Relaxed structures from a DFT study of Y on Ga's site at the antiphase boundary on (110) in GaAs (F-43m); after sliding sideways from the ideal structure

They can include metastable forms, forms that only their symmetry keeps from distorting, and reference structures, such as a clean host or a free molecule. Many lattices were held, and may come from another functional. Learned potentials proposed many of the starting structures, and made any amorphous part.

A periodic cell with the fault and a point defect at one site (108 As, 107 Ga and 1 Y atoms), relaxed in r2SCAN:
216
Lattice="0 11.3437 0 -12.0318 0 0 0 0 36.1827" pbc="T T T"
As -4.011 4.415 0.948
As -7.866 4.566 0.946
As -0.153 4.563 0.946
As -8.025 10.095 0.95
As -4.012 10.103 0.949
As 0 10.094 0.95
Y -10.023 2.916 1
Ga -5.994 3.01 0.961
Ga -2.027 3.01 0.961
Ga -10.028 8.672 0.961
Ga -6.015 8.681 0.961
Ga -2.01 8.68 0.96
Ga -7.988 0.094 3.014
Ga -0.038 0.094 3.014
Ga -4.012 0.169 2.957
As -6.025 1.58 2.982
As -2 1.58 2.982
Ga -4.012 5.831 2.954
Ga -7.984 5.889 2.982
Ga -0.039 5.888 2.981
As -10.028 7.26 2.984
As -5.987 7.29 3.003
As -2.037 7.289 3.003
As -10.029 1.401 3.266
Ga -6.018 3.017 4.988
Ga -2.006 3.018 4.987
As -8.019 4.437 4.961
As -4.012 4.428 4.96
As -0.005 4.438 4.961
Ga -10.028 8.681 4.997
Ga -5.98 8.677 5.029
Ga -2.043 8.676 5.029
As -7.991 10.05 5.009
As -4.011 10.125 4.979
As -0.033 10.05 5.009
Ga -10.028 3.028 5.08
As -10.027 1.508 7.015
As -6.018 1.502 6.962
As -2.004 1.503 6.962
As -6.004 7.146 6.978
As -2.018 7.146 6.979
As -10.027 7.158 6.963
Ga -8.019 0.045 7.074
Ga -0.003 0.044 7.074
Ga -4.01 0.054 7.075
Ga -8.021 5.703 7.07
Ga -4.011 5.683 7.077
Ga -0.001 5.703 7.07
Ga -12.028 4.207 8.967
Ga -8.025 4.208 8.967
Ga -4.01 4.193 8.966
Ga -8.021 9.881 8.96
Ga -4.01 9.884 8.957
Ga 0 9.881 8.96
As -10.026 2.753 9.113
As -6.021 2.751 9.07
As -2 2.751 9.07
As -10.026 8.425 9.061
As -6.013 8.426 9.067
As -2.008 8.425 9.067
Ga -6.017 1.228 11.032
Ga -2.002 1.228 11.032
Ga -10.026 6.907 11.03
Ga -6.013 6.907 11.033
Ga -2.006 6.907 11.033
Ga -10.026 1.226 11.058
As -8.019 5.5 11.057
As -4.01 5.494 11.053
As 0 5.5 11.056
As -8.021 11.16 11.06
As -4.01 11.165 11.055
As 0.001 11.16 11.06
As -10.025 2.676 13.042
As -6.015 2.674 13.026
As -2.004 2.674 13.026
As -10.025 8.345 13.029
As -6.013 8.345 13.031
As -2.006 8.346 13.031
Ga -8.019 4.092 13.056
Ga -4.009 4.091 13.053
Ga 0.001 4.092 13.055
Ga -8.019 9.759 13.059
Ga -4.009 9.763 13.056
Ga 0 9.759 13.059
Ga -10.025 1.255 15.047
Ga -6.015 1.255 15.037
Ga -2.003 1.256 15.038
As -4.009 5.508 15.05
Ga -10.025 6.925 15.039
Ga -6.013 6.925 15.04
Ga -2.005 6.926 15.04
As -8.019 5.51 15.051
As 0.001 5.511 15.05
As -12.03 11.182 15.051
As -8.02 11.182 15.052
As -4.008 11.184 15.05
As -6.014 2.674 17.045
As -2.003 2.674 17.046
Ga -12.03 4.092 17.046
Ga -8.019 4.091 17.047
Ga -4.008 4.09 17.046
As -10.024 8.346 17.046
As -6.013 8.346 17.045
As -2.004 8.346 17.046
Ga -12.03 9.763 17.046
Ga -8.019 9.762 17.047
Ga -4.008 9.764 17.046
As -10.025 2.675 17.051
As -12.03 5.512 19.041
As -8.018 5.512 19.041
As -4.008 5.511 19.041
As -12.029 11.182 19.042
As -8.019 11.182 19.042
As -4.008 11.184 19.041
Ga -10.024 1.254 19.055
Ga -6.014 1.255 19.052
Ga -2.002 1.255 19.054
Ga -10.024 6.927 19.054
Ga -6.013 6.928 19.052
Ga -2.003 6.927 19.054
Ga -12.03 4.092 21.035
Ga -8.018 4.092 21.035
Ga -4.008 4.091 21.036
Ga -12.03 9.763 21.036
Ga -8.018 9.763 21.036
Ga -4.008 9.765 21.036
As -10.024 2.677 21.06
As -6.013 2.676 21.062
As -2.003 2.676 21.063
As -10.024 8.348 21.063
As -6.012 8.348 21.062
As -2.004 8.348 21.063
As -12.03 5.497 23.034
As -8.018 5.497 23.034
As -4.008 5.495 23.035
As -12.03 11.168 23.034
As -8.019 11.168 23.034
As -4.008 11.169 23.035
Ga -10.025 1.234 23.052
Ga -6.014 1.234 23.059
Ga -2.002 1.235 23.06
Ga -10.024 6.905 23.059
Ga -6.012 6.905 23.058
Ga -2.004 6.906 23.059
As -10.025 2.758 25.009
As -6.015 2.755 25.024
As -2.003 2.756 25.024
As -10.025 8.427 25.022
As -6.013 8.428 25.02
As -2.005 8.428 25.021
Ga -12.03 4.212 25.128
Ga -8.02 4.212 25.128
Ga -4.009 4.21 25.131
Ga -12.03 9.88 25.127
Ga -8.019 9.881 25.127
Ga -4.009 9.884 25.129
Ga -8.019 0.037 27.015
Ga -4.009 0.04 27.019
Ga 0.001 0.037 27.015
Ga -8.019 5.715 27.016
Ga -4.009 5.712 27.018
Ga 0.001 5.716 27.017
As -10.025 1.494 27.103
As -6.016 1.492 27.124
As -2.002 1.492 27.124
As -10.025 7.169 27.125
As -6.013 7.168 27.121
As -2.005 7.168 27.122
Ga -10.026 3.021 29.049
Ga -6.021 3.015 29.086
Ga -1.999 3.016 29.086
As -8.021 4.43 29.109
As -4.01 4.414 29.107
As 0.001 4.43 29.11
Ga -10.026 8.688 29.092
Ga -6.012 8.688 29.086
Ga -2.008 8.688 29.087
As -8.019 10.097 29.112
As -4.01 10.103 29.117
As -0.001 10.097 29.112
As -10.027 1.576 31.029
Ga -8.019 0.161 31.11
Ga -4.01 0.178 31.109
Ga -0.003 0.161 31.11
As -6.02 1.585 31.091
As -2.001 1.586 31.091
Ga -8.019 5.828 31.116
Ga -4.011 5.81 31.108
Ga -0.002 5.829 31.116
As -10.026 7.243 31.089
As -6.005 7.234 31.075
As -2.017 7.233 31.075
Ga -10.027 2.994 33.024
Ga -6.018 2.998 33.111
Ga -2.004 2.999 33.111
As -8.022 4.419 33.12
As -4.012 4.414 33.124
As -0.001 4.419 33.12
Ga -10.027 8.664 33.1
Ga -5.983 8.667 33.07
Ga -2.04 8.666 33.07
As -7.997 10.047 33.082
As -0.026 10.046 33.082
As -4.011 10.116 33.105
As -10.03 1.436 34.896
Ga -7.996 0.106 35.074
Ga -0.03 0.105 35.074
Ga -4.013 0.173 35.125
As -6.026 1.582 35.126
As -1.999 1.582 35.126
Ga -4.012 5.835 35.124
Ga -7.986 5.889 35.092
Ga -0.036 5.887 35.093
As -10.027 7.263 35.122
As -5.989 7.293 35.101
As -2.034 7.292 35.101

A periodic cell with the fault and a point defect at one site (108 As, 107 Ga and 1 Y atoms), relaxed in r2SCAN:
216
Lattice="0 11.3437 0 -12.0318 0 0 0 0 36.1827" pbc="T T T"
As -12.03 4.413 0.941
As -8.02 4.414 0.946
As -4.008 4.414 0.945
As -12.03 10.087 0.945
As -8.019 10.086 0.945
As -4.01 10.086 0.945
Ga -10.024 2.998 0.957
Ga -6.014 2.999 0.958
Ga -2.004 2.998 0.957
Ga -10.024 8.671 0.957
Ga -6.014 8.669 0.958
Ga -2.004 8.671 0.957
Ga -8.019 0.162 2.939
Ga -4.01 0.162 2.939
Ga 0.001 0.162 2.94
Ga -12.031 5.835 2.931
Ga -8.021 5.833 2.941
Ga -4.009 5.833 2.941
As -10.025 1.578 2.966
As -6.014 1.579 2.968
As -2.005 1.577 2.966
As -6.015 7.248 2.968
As -10.025 7.25 2.966
As -2.004 7.25 2.966
As -8.021 4.43 4.941
As -4.009 4.429 4.942
As 0.001 4.428 4.924
As -8.019 10.101 4.937
As -4.011 10.101 4.937
As 0.001 10.102 4.939
Ga -10.025 3.019 4.963
Ga -6.015 3.02 4.966
Ga -2.005 3.018 4.964
Ga -10.025 8.694 4.962
Ga -6.015 8.69 4.964
Ga -2.005 8.694 4.962
As -10.025 1.494 6.926
As -6.015 1.5 6.929
As -2.006 1.493 6.926
As -10.027 7.175 6.925
As -6.015 7.17 6.928
As -2.005 7.175 6.925
Ga -8.019 0.042 7.032
Ga -4.012 0.041 7.032
Ga 0.001 0.041 7.035
Ga -8.024 5.719 7.035
Ga -4.007 5.719 7.035
Ga 0 5.718 7.01
Ga -8.028 4.216 8.922
Ga -4.003 4.216 8.922
Ga 0 4.207 8.882
Ga -8.017 9.886 8.922
Ga -4.014 9.886 8.922
Ga 0 9.887 8.928
As -10.028 2.756 9.024
As -6.016 2.773 9.023
As -2.004 2.756 9.024
As -10.025 8.432 9.029
As -6.016 8.425 9.032
As -2.007 8.432 9.029
Ga -10.025 1.242 10.998
Ga -2.007 1.242 10.998
Ga -6.016 1.261 10.988
As -8.026 5.488 11.024
As -4.006 5.488 11.024
As 0 5.495 10.962
Ga -10.025 6.906 10.991
Ga -6.016 6.888 10.988
Ga -2.007 6.907 10.99
As -8.009 11.187 11.009
As -4.022 11.187 11.009
As 0 11.177 11.022
As -10.026 2.672 13.007
As -6.016 2.677 13.008
As -2.005 2.672 13.007
Ga -8.022 4.093 13.035
Ga -4.01 4.093 13.034
Ga 0 4.102 12.956
As -6.016 8.315 12.986
As -10.002 8.388 12.963
As -2.03 8.388 12.962
Ga -7.986 9.765 12.991
Ga -4.046 9.765 12.991
Ga 0 9.772 13.023
As 0 5.671 14.814
Ga -9.986 1.195 14.989
Ga -2.046 1.196 14.989
Ga -6.016 1.256 15.021
As -8.03 5.509 15.037
As -4.003 5.509 15.036
Ga -6.016 6.917 15.023
Ga -9.995 6.99 14.972
Ga -2.038 6.99 14.972
As -7.989 11.138 15.009
As -4.043 11.138 15.009
As 0 11.172 15.032
As -9.851 2.508 17.041
As -2.181 2.508 17.041
As -6.016 2.672 17.042
Ga -7.996 4.081 17.042
Ga -4.036 4.081 17.042
Y 0 4.121 17.041
As -10.026 8.344 17.042
As -6.016 8.33 17.042
As -2.007 8.344 17.041
Ga -8.017 9.755 17.042
Ga -4.016 9.755 17.042
Ga 0 9.762 17.041
As -8.03 5.509 19.047
As -4.002 5.509 19.047
Ga -9.986 1.196 19.093
Ga -2.045 1.196 19.092
Ga -6.015 1.256 19.063
Ga -6.016 6.916 19.06
Ga -9.995 6.99 19.111
Ga -2.037 6.991 19.111
As -7.989 11.138 19.074
As -4.042 11.138 19.074
As 0 11.171 19.051
As 0 5.671 19.269
Ga -8.022 4.092 21.048
Ga -4.008 4.093 21.048
As -10.026 2.672 21.076
As -6.015 2.678 21.076
As -2.004 2.673 21.075
Ga 0.001 4.102 21.127
As -6.015 8.315 21.097
As -10 8.388 21.12
As -2.03 8.388 21.12
Ga -7.984 9.766 21.092
Ga -4.046 9.766 21.092
Ga 0.001 9.771 21.06
Ga -10.023 1.242 23.084
Ga -2.006 1.242 23.084
Ga -6.014 1.261 23.095
As -12.03 5.495 23.12
As -8.024 5.487 23.058
As -4.005 5.487 23.059
Ga -10.023 6.906 23.092
Ga -6.015 6.888 23.095
Ga -2.006 6.906 23.092
As -8.008 11.187 23.074
As -4.021 11.187 23.074
As 0.001 11.178 23.06
As -6.014 8.425 25.05
As -10.026 2.757 25.058
As -6.014 2.773 25.06
As -2.002 2.757 25.058
As -10.023 8.432 25.053
As -2.005 8.432 25.053
Ga -12.03 4.208 25.2
Ga -8.026 4.216 25.161
Ga -4.002 4.216 25.161
Ga -12.03 9.887 25.154
Ga -8.015 9.886 25.161
Ga -4.012 9.886 25.161
Ga -12.029 0.041 27.046
Ga -8.021 5.72 27.047
Ga -4.006 5.72 27.047
Ga -8.017 0.042 27.05
Ga -4.01 0.042 27.05
Ga -12.029 5.718 27.072
As -10.023 1.494 27.156
As -6.013 1.5 27.154
As -2.004 1.494 27.156
As -10.024 7.175 27.157
As -6.013 7.171 27.154
As -2.002 7.175 27.157
Ga -10.023 3.019 29.119
Ga -6.013 3.02 29.117
Ga -2.003 3.019 29.119
As -8.019 4.43 29.141
As -4.007 4.43 29.14
Ga -10.023 8.695 29.12
Ga -6.013 8.691 29.119
Ga -2.003 8.694 29.12
As -12.029 10.103 29.143
As -8.017 10.102 29.145
As -4.01 10.102 29.145
As -12.029 4.428 29.158
Ga -12.029 0.163 31.142
Ga -8.018 0.163 31.144
Ga -4.009 0.162 31.143
As -10.023 1.578 31.116
As -6.013 1.579 31.115
As -2.003 1.578 31.116
Ga -8.019 5.833 31.141
Ga -4.007 5.833 31.141
As -6.013 7.248 31.115
As -10.024 7.251 31.116
As -2.003 7.25 31.116
Ga -12.029 5.835 31.151
Ga -10.023 2.999 33.125
Ga -6.013 2.999 33.125
Ga -2.004 2.999 33.125
As -12.029 4.414 33.141
As -8.019 4.415 33.137
As -4.008 4.415 33.136
Ga -10.023 8.671 33.125
Ga -6.013 8.669 33.125
Ga -2.004 8.672 33.125
As -12.029 10.087 33.136
As -8.018 10.086 33.137
As -4.009 10.086 33.137
Ga -12.029 0.163 35.132
Ga -8.018 0.162 35.132
Ga -4.009 0.162 35.132
As -10.024 1.578 35.132
As -6.013 1.58 35.133
As -2.003 1.579 35.132
Ga -12.03 5.835 35.132
Ga -8.02 5.834 35.132
Ga -4.008 5.834 35.132
As -10.024 7.252 35.132
As -6.014 7.25 35.133
As -2.003 7.252 35.132
